Relaxed structures: Au(001) on Ti-ended Ti3SiC2(0001) (312 MAX structure)

The metal film is strained to fit the substrate, and the learned potential PET-MAD placed it. DFT then relaxed the substrate's upper half and the film's two nearest planes, with the rest of the film rigid.

The strained film alone (44 Au atoms), relaxed in r2SCAN+rVV10:
44
Lattice="4.5923 7.9541 0 -10.7154 2.6514 0 0 0 35.3602" pbc="T T F"
Au -1.815 1.846 23.768
Au -6.156 2.132 23.776
Au 0.383 3.758 23.766
Au -3.896 4.014 23.777
Au -8.237 4.255 23.764
Au 2.64 5.689 23.773
Au -1.666 5.927 23.771
Au -6.001 6.192 23.773
Au 0.579 7.823 23.771
Au -3.772 8.127 23.774
Au -5.852 10.275 23.77
Au 0.33 1.711 25.702
Au -3.994 1.945 25.678
Au -8.286 2.205 25.705
Au -1.758 3.886 25.704
Au -6.058 4.144 25.704
Au 0.488 5.806 25.709
Au -3.832 6.067 25.694
Au -8.16 6.295 25.697
Au 2.707 7.751 25.704
Au -1.611 7.985 25.684
Au -5.928 8.226 25.705
Au -1.821 1.839 27.66
Au -6.135 2.08 27.66
Au 0.405 3.767 27.66
Au -3.909 4.008 27.66
Au -8.223 4.249 27.66
Au 2.632 5.695 27.66
Au -1.682 5.936 27.66
Au -5.996 6.177 27.66
Au 0.544 7.864 27.66
Au -3.769 8.106 27.66
Au -5.857 10.275 27.66
Au 0.336 1.718 29.71
Au -3.978 1.959 29.71
Au -8.292 2.2 29.71
Au -1.752 3.887 29.71
Au -6.066 4.128 29.71
Au 0.475 5.816 29.71
Au -3.839 6.057 29.71
Au -8.153 6.298 29.71
Au 2.702 7.744 29.71
Au -1.613 7.985 29.71
Au -5.926 8.226 29.71

The substrate's slab alone (48 C, 24 Si and 72 Ti atoms), relaxed in r2SCAN+rVV10:
144
Lattice="4.5923 7.9541 0 -10.7154 2.6514 0 0 0 35.3602" pbc="T T F"
Si -7.655 2.65 5.5
Si -4.594 2.65 5.5
Si -1.532 2.65 5.5
Si 1.529 2.65 5.5
Si -6.125 5.301 5.5
Si -3.063 5.301 5.5
Si -0.002 5.301 5.5
Si 3.06 5.301 5.5
Si -4.594 7.952 5.5
Si -1.532 7.952 5.5
Si 1.529 7.952 5.5
Si 4.591 7.952 5.5
Ti -1.531 0.884 7.644
Ti -9.185 3.535 7.644
Ti -6.123 3.535 7.644
Ti -3.062 3.535 7.644
Ti 0 3.535 7.644
Ti -7.654 6.186 7.644
Ti -4.593 6.186 7.644
Ti -1.531 6.186 7.644
Ti 1.53 6.186 7.644
Ti -6.123 8.838 7.644
Ti -3.062 8.838 7.644
Ti 0 8.838 7.644
C -6.123 1.767 8.748
C -3.062 1.767 8.748
C 0 1.767 8.748
C -7.654 4.419 8.748
C -4.592 4.419 8.748
C -1.531 4.419 8.748
C 1.531 4.419 8.748
C -6.123 7.07 8.748
C -3.062 7.07 8.748
C 0 7.07 8.748
C 3.062 7.07 8.748
C -4.592 9.721 8.748
Ti 0 0 10.032
Ti -7.654 2.651 10.032
Ti -4.592 2.651 10.032
Ti -1.531 2.651 10.032
Ti 1.531 2.651 10.032
Ti -6.123 5.303 10.032
Ti -3.061 5.303 10.032
Ti 0 5.303 10.032
Ti 3.062 5.303 10.032
Ti -4.592 7.954 10.032
Ti -1.531 7.954 10.032
Ti 1.531 7.954 10.032
C -1.531 0.884 11.312
C -9.185 3.535 11.312
C -6.123 3.535 11.312
C -3.062 3.535 11.312
C 0 3.535 11.312
C -7.654 6.186 11.312
C -4.592 6.186 11.312
C -1.531 6.186 11.312
C 1.531 6.186 11.312
C -6.123 8.838 11.312
C -3.062 8.838 11.312
C 0 8.838 11.312
Ti -6.123 1.768 12.421
Ti -3.062 1.768 12.421
Ti 0 1.768 12.421
Ti -7.654 4.419 12.421
Ti -4.592 4.419 12.421
Ti -1.531 4.419 12.421
Ti 1.531 4.419 12.421
Ti -6.123 7.07 12.421
Ti -3.062 7.07 12.421
Ti 0 7.07 12.421
Ti 3.062 7.07 12.421
Ti -4.592 9.722 12.421
Si 0 0 14.446
Si -7.654 2.651 14.446
Si -4.592 2.651 14.446
Si -1.531 2.651 14.446
Si 1.531 2.651 14.446
Si -6.123 5.303 14.446
Si -3.062 5.303 14.446
Si 0 5.303 14.446
Si 3.062 5.303 14.446
Si -4.592 7.954 14.446
Si -1.531 7.954 14.446
Si 1.531 7.954 14.446
Ti -6.123 1.767 16.487
Ti -3.061 1.767 16.487
Ti 0 1.767 16.487
Ti -7.654 4.418 16.487
Ti -4.592 4.418 16.487
Ti -1.531 4.418 16.487
Ti 1.531 4.418 16.487
Ti -6.123 7.07 16.487
Ti -3.061 7.07 16.487
Ti 0 7.07 16.487
Ti 3.062 7.07 16.487
Ti -4.592 9.721 16.487
C -1.53 0.883 17.59
C -9.184 3.534 17.59
C -6.123 3.534 17.59
C -3.061 3.534 17.59
C 0 3.534 17.59
C -7.653 6.186 17.59
C -4.592 6.186 17.59
C -1.53 6.186 17.59
C 1.531 6.186 17.59
C -6.123 8.837 17.59
C -3.061 8.837 17.59
C 0 8.837 17.59
Ti 0.001 -0.001 18.853
Ti -7.653 2.651 18.853
Ti -4.592 2.651 18.853
Ti -1.53 2.651 18.853
Ti 1.532 2.651 18.853
Ti -6.122 5.302 18.853
Ti -3.061 5.302 18.853
Ti 0.001 5.302 18.853
Ti -7.653 7.953 18.853
Ti -4.592 7.953 18.853
Ti -1.53 7.953 18.853
Ti 1.532 7.953 18.853
C -6.122 1.767 20.187
C -3.061 1.767 20.187
C 0.001 1.767 20.187
C -7.653 4.418 20.187
C -4.591 4.418 20.187
C -1.53 4.418 20.187
C 1.532 4.418 20.187
C -6.122 7.069 20.187
C -3.061 7.069 20.187
C 0.001 7.069 20.187
C 3.062 7.069 20.187
C -4.591 9.721 20.187
Ti -1.53 0.883 21.218
Ti -9.184 3.534 21.218
Ti -6.122 3.534 21.218
Ti -3.06 3.534 21.218
Ti 0.001 3.534 21.218
Ti -7.653 6.186 21.218
Ti -4.591 6.186 21.218
Ti -1.53 6.186 21.218
Ti 1.532 6.186 21.218
Ti -6.122 8.837 21.218
Ti -3.06 8.837 21.218
Ti 0.001 8.837 21.218

The strained film alone (44 Au atoms), relaxed in r2SCAN+rVV10:
44
Lattice="4.5923 7.9541 0 -10.7154 2.6514 0 0 0 35.3602" pbc="T T F"
Au -2.269 1.799 23.721
Au -6.583 2.041 23.721
Au -0.042 3.728 23.721
Au -4.356 3.969 23.721
Au -8.67 4.21 23.721
Au 2.184 5.656 23.721
Au -2.13 5.897 23.721
Au -6.444 6.138 23.721
Au 0.097 7.825 23.721
Au -4.217 8.066 23.721
Au -6.305 10.236 23.721
Au -0.11 1.68 25.652
Au -4.424 1.921 25.652
Au -8.738 2.162 25.652
Au -2.197 3.85 25.652
Au -6.511 4.091 25.652
Au 0.029 5.778 25.652
Au -4.285 6.019 25.652
Au -8.599 6.26 25.652
Au 2.256 7.706 25.652
Au -2.058 7.947 25.652
Au -6.372 8.188 25.652
Au -2.262 1.805 27.61
Au -6.576 2.046 27.61
Au -0.035 3.733 27.61
Au -4.349 3.974 27.61
Au -8.663 4.215 27.61
Au 2.191 5.661 27.61
Au -2.123 5.902 27.61
Au -6.437 6.143 27.61
Au 0.104 7.831 27.61
Au -4.21 8.072 27.61
Au -6.298 10.241 27.61
Au -0.105 1.684 29.66
Au -4.419 1.925 29.66
Au -8.733 2.166 29.66
Au -2.192 3.854 29.66
Au -6.506 4.095 29.66
Au 0.034 5.782 29.66
Au -4.28 6.023 29.66
Au -8.594 6.264 29.66
Au 2.261 7.71 29.66
Au -2.053 7.951 29.66
Au -6.367 8.192 29.66
